Relaxed surfaces of As2S3 (Ia-3)

Miller indices refer to the conventional cell with roughly a = 9.9 Å. A slab's termination, or an adsorbate's site, needn't be the most stable one. Unless it was free, the lattice is the bulk crystal's, which may come from another functional.

A (111) slab (32 As and 48 S atoms), relaxed in r2SCAN+rVV10 with the first 22 atoms held:
80
Lattice="14.0027 0 0 7.0013 12.1267 0 0 0 25.3131" pbc="T T F"
As 14.003 8.084 10.874
As 7.001 4.042 11.59
As 4.96 1.179 12.066
As 10.502 3.706 12.066
As 5.542 7.242 12.066
S 6.995 2.025 12.657
S 14.009 2.018 12.666
S 8.752 5.046 12.657
S 12.246 5.049 12.666
S 15.753 5.046 12.657
S 5.257 5.056 12.657
S 10.496 8.088 12.657
S 17.509 8.081 12.666
S 8.746 11.113 12.666
S 12.252 11.123 12.666
S 15.759 11.12 12.657
S 19.254 11.123 12.666
As 10.502 0.336 13.257
As 2.042 2.864 13.257
As 8.46 8.927 13.257
As 0 0 13.733
As 14.003 8.084 14.448
S 8.468 2.855 6.839
S 5.24 3.365 6.839
S 7.296 5.906 6.839
S 10.874 0.574 6.919
S 3.216 0.768 6.887
S 2.062 2.422 6.919
S 11.73 2.401 6.887
S 6.058 8.958 6.887
S 8.068 9.13 6.919
As 8.637 0.73 7.553
As 3.315 4.282 7.553
As 9.052 7.115 7.553
As 7.001 4.042 8.096
As 0 0 8.913
As 12.439 2.983 9.024
As 19.203 9.281 9.024
As 10.366 11.989 9.024
S 15.579 6.929 9.716
S 12.213 7.297 9.716
S 14.215 10.028 9.716
S 5.211 0.977 9.801
S 8.706 1.006 9.815
S 10.551 4.024 9.801
S 3.519 4.084 9.815
S 8.779 7.037 9.815
S 5.242 7.125 9.801
S 1.725 1.007 10.023
S 12.268 0.99 10.023
S 7.011 10.129 10.023
As 15.417 4.758 10.416
As 10.415 8.523 10.416
As 16.176 10.972 10.416
As 11.851 5.162 14.938
As 17.61 7.682 14.938
As 12.548 11.409 14.938
As 8.455 1.432 15.247
As 4.014 4.089 15.247
As 8.535 6.606 15.247
S 10.487 0.354 15.578
S 2.064 2.868 15.578
S 8.452 8.905 15.578
S 13.743 6.201 15.66
S 15.763 8.801 15.66
S 12.502 9.251 15.66
S 12.472 3.157 15.93
S 19.036 9.223 15.93
S 10.5 11.874 15.93
S 5.521 2.694 16.14
S 8.909 3.435 16.14
S 6.574 5.998 16.14
As 14.336 3.624 17.083
As 9.973 10.026 17.083
As 17.699 10.603 17.083
As 0 0 17.302
As 7.001 4.042 17.279
S 14.401 1.894 18.496
S 8.443 10.834 18.496
S 19.164 11.525 18.496

A (110) slab (16 As and 24 S atoms), relaxed in r2SCAN+rVV10 with the first 16 atoms held:
40
Lattice="8.5749 0 0 -2.8583 8.0845 0 0 0 27.8827" pbc="T T F"
As 2.263 3.2 11.9
S 2.853 1.014 12.185
S 0.005 3.039 12.191
S 5.721 5.049 12.197
S 2.863 7.081 12.191
As -0.596 5.221 12.482
S 8.57 0.003 13.947
As 6.312 0.336 13.941
As 5.121 3.706 13.941
S 2.863 4.039 13.935
As 0.596 6.906 15.4
S 2.853 1.004 15.692
S 0.005 3.028 15.698
S 5.712 5.046 15.692
S 2.853 7.077 15.686
As 0.596 0.842 15.983
S 1.775 4.764 7.454
S -0.747 2.982 8.107
As -0.343 5.155 8.201
S 5.083 4.839 8.29
As 5.544 2.619 8.377
S 2.484 1.565 8.71
S 3.074 7.44 8.745
As 3.06 5.225 9.253
As 1.776 0.352 10.237
S 0.168 5.995 10.432
As 6.809 0.288 10.616
S 5.584 2.201 10.603
S 5.849 1.841 17.28
As 4.625 3.754 17.267
S -0.168 6.132 17.45
As 1.082 3.69 17.646
As 5.515 6.902 18.629
S 5.501 4.687 19.137
S 0.375 2.477 19.173
As 5.889 1.424 19.506
S 3.492 7.288 19.593
As 0.343 6.972 19.682
S 3.605 1.06 19.776
S -1.775 7.363 20.428

A (111) slab (32 As and 48 S atoms), relaxed in r2SCAN+rVV10 with the first 30 atoms held:
80
Lattice="14.0027 0 0 7.0013 12.1267 0 0 0 26.3795" pbc="T T F"
As 7.001 4.042 11.58
As 4.96 1.179 12.056
As 10.502 3.706 12.056
As 5.542 7.242 12.056
S 6.995 2.025 12.647
S 8.752 5.046 12.647
S 15.753 5.046 12.647
S 5.257 5.056 12.647
S 10.496 8.088 12.647
S 15.759 11.12 12.647
S 14.009 2.018 12.657
S 12.246 5.049 12.657
S 17.509 8.081 12.657
S 8.746 11.113 12.657
S 12.252 11.123 12.657
S 19.254 11.123 12.657
As 10.502 0.336 13.247
As 2.042 2.864 13.247
As 8.46 8.927 13.247
As 0 0 13.723
As 14.003 8.084 14.439
As 11.961 5.221 14.914
As 17.503 7.748 14.914
As 12.544 11.284 14.914
S 10.496 0.003 15.505
S 1.756 3.035 15.505
S 13.997 6.067 15.505
S 8.752 9.088 15.505
S 12.258 9.098 15.505
S 15.753 9.088 15.505
S 18.034 9.686 7.372
As 0.045 0.016 8.653
As 12.913 3.529 9.176
As 10.617 11.314 9.171
As 18.554 9.521 9.343
S 2.71 3.628 9.488
S 15.233 6.663 9.544
S 12.183 7.819 9.543
S 8.813 7.931 9.485
S 14.673 9.898 9.475
S 9.396 0.789 9.636
S 1.968 0.503 9.831
S 5.291 0.481 9.85
S 10.951 4.327 9.843
S 4.888 7.313 9.847
S 6.643 10.277 9.841
S 12.672 1.43 9.852
As 15.153 4.59 10.463
As 10.388 8.855 10.471
As 16.356 11.019 10.456
As 14.045 8.144 10.783
S 12.453 3.097 15.567
S 19.093 9.245 15.563
S 10.457 11.838 15.671
S 8.692 3.005 15.866
S 6.986 6.032 15.892
S 5.189 3.029 16.129
As 9.039 6.979 16.308
As 8.544 0.794 16.361
As 3.368 4.392 16.361
As 7.031 4.077 17.056
As 0.124 0.048 17.465
As 12.793 3.626 17.774
As 18.489 9.375 17.77
As 10.825 11.305 17.836
S 12.04 7.642 18.344
S 14.493 10.126 18.303
S 15.283 6.805 18.381
S 8.671 7.696 18.44
S 9.504 0.717 18.462
S 2.706 3.759 18.486
S 11.08 4.391 18.644
S 2.03 0.153 18.746
S 13.046 1.575 18.741
S 4.533 7.518 18.683
S 6.29 10.445 18.682
As 10.373 9.017 19.018
As 14.827 4.759 19.111
As 16.504 10.714 19.076
As 13.87 8.226 19.49

A (211) slab (24 As and 36 S atoms), relaxed in r2SCAN+rVV10 with the first 22 atoms held:
60
Lattice="8.5749 0 0 0 14.0027 0 0 0 25.9998" pbc="T T F"
S 8.57 3.495 10.982
S 0.005 10.508 10.975
As 0.596 12.544 11.821
S 2.863 1.75 11.996
S 2.863 5.245 11.986
S 2.863 8.752 11.996
S 2.853 12.258 11.993
As 5.121 9.043 12.157
As 7.979 7.001 12.664
As 3.93 3.501 13
As 7.504 3.501 13
S 5.721 7.007 12.996
S 5.712 13.997 13.003
As 3.454 0 13.336
As 6.312 11.961 13.842
S 8.57 1.756 14.014
S 8.57 5.251 14.004
S 0.005 8.746 14.007
S 8.57 12.252 14.004
As 2.263 8.46 14.179
S 2.863 3.507 15.018
S 2.853 10.496 15.024
S 7.155 11.106 6.738
S 8.229 6.159 7.82
S 8.375 12.321 7.795
S 0.434 2.074 7.927
As 2.634 2.129 7.919
S 1.104 9.189 7.857
As 6.049 6.805 8.03
As 5.406 10.361 8.048
As 5.336 13.788 8.369
S 3.095 0.081 8.723
S 2.867 6.754 8.783
As 1.247 11.027 9.117
As 0.763 7.47 9.301
S 6.329 8.678 9.336
S 5.68 5.229 9.626
S 5.984 1.532 9.703
S 5.451 11.89 9.699
As 3.42 4.805 9.806
As 8.251 1.449 10.029
As 3.182 5.553 15.971
As 8.013 2.196 16.194
S 5.449 5.469 16.297
S 5.982 9.114 16.301
S 5.754 1.773 16.373
S 5.104 12.326 16.664
As 2.095 13.534 16.699
As 1.611 9.977 16.883
S 8.566 0.248 17.217
S 8.338 6.92 17.277
As 6.097 7.216 17.631
As 5.384 0.196 17.97
As 6.027 10.643 17.952
As 0.225 4.872 18.081
S 2.424 4.927 18.073
S 1.754 11.815 18.143
S 3.204 0.842 18.18
S 3.058 8.683 18.205
S 4.278 9.898 19.262

A (321) slab (32 As and 48 S atoms), relaxed in r2SCAN+rVV10 with the first 28 atoms held:
80
Lattice="8.5749 0 0 -2.8583 21.3895 0 0 0 24.465" pbc="T T F"
S -0.005 3.443 10.252
S 5.712 8.778 10.25
S 2.853 14.138 10.252
S 0.005 6.874 10.916
S 2.853 17.571 10.903
S 2.853 4.959 11.573
S 0.005 10.308 11.566
S 5.721 15.667 11.569
S 2.863 21.002 11.566
As 5.121 20.69 11.681
As 0.596 4.902 11.901
As 3.454 2.801 12.012
S 5.712 3.057 12.226
As 1.071 8.403 12.233
As 4.645 8.403 12.233
S 0.005 13.749 12.239
As 2.263 14.005 12.453
As 5.121 11.904 12.564
As -2.263 17.506 12.784
S -0.005 1.139 12.896
S 5.712 6.498 12.899
S 2.863 11.847 12.892
S -0.005 17.193 12.899
S 5.712 9.932 13.549
S 0.005 20.624 13.562
S 2.863 2.668 14.213
S 0.005 8.028 14.215
S 5.721 13.363 14.213
As 2.066 6.467 7.02
S 5.617 7.947 6.976
As -0.816 8.429 7.11
S 5.598 11.474 7.443
S -0.128 6.31 7.489
S 2.704 4.383 7.675
As 3.437 11.958 7.7
S 3.646 16.405 7.753
S 2.23 1.318 7.897
As 0.879 3.15 7.987
S 6.364 14.55 8.256
S 5.127 17.572 8.464
S 0.06 12.246 8.692
S 5.393 2.115 8.79
S 2.739 7.705 8.825
As 4.913 7.078 8.991
As 6.466 12.53 9.267
As 0.666 10.197 9.393
As 2.044 16.113 9.439
S 2.944 10.888 9.517
As -1.859 16.307 9.619
S 5.702 21.324 9.605
S 0.137 19.638 9.657
As 2.461 19.607 9.823
As 2.183 0.356 9.975
As 5.961 3.706 9.964
As -0.245 13.1 14.501
As 3.534 16.45 14.49
As 0.398 18.589 14.642
As 7.576 0.499 14.846
S 2.721 18.558 14.808
S 2.773 5.918 14.948
S 5.732 16.871 14.86
As 3.672 0.693 15.026
As 5.05 6.609 15.072
As 7.826 4.276 15.198
As 0.804 9.728 15.474
S 2.977 9.101 15.64
S 0.323 14.691 15.675
S 5.656 4.56 15.773
S -2.269 20.623 16.001
S 7.928 2.256 16.209
As 4.838 13.656 16.478
S 3.487 15.488 16.568
S 2.071 0.401 16.712
As 2.28 4.848 16.765
S 3.012 12.423 16.79
S 0.119 5.332 17.022
S 5.845 10.496 16.977
As 6.533 8.377 17.355
As 3.65 10.339 17.445
S 0.1 8.859 17.489
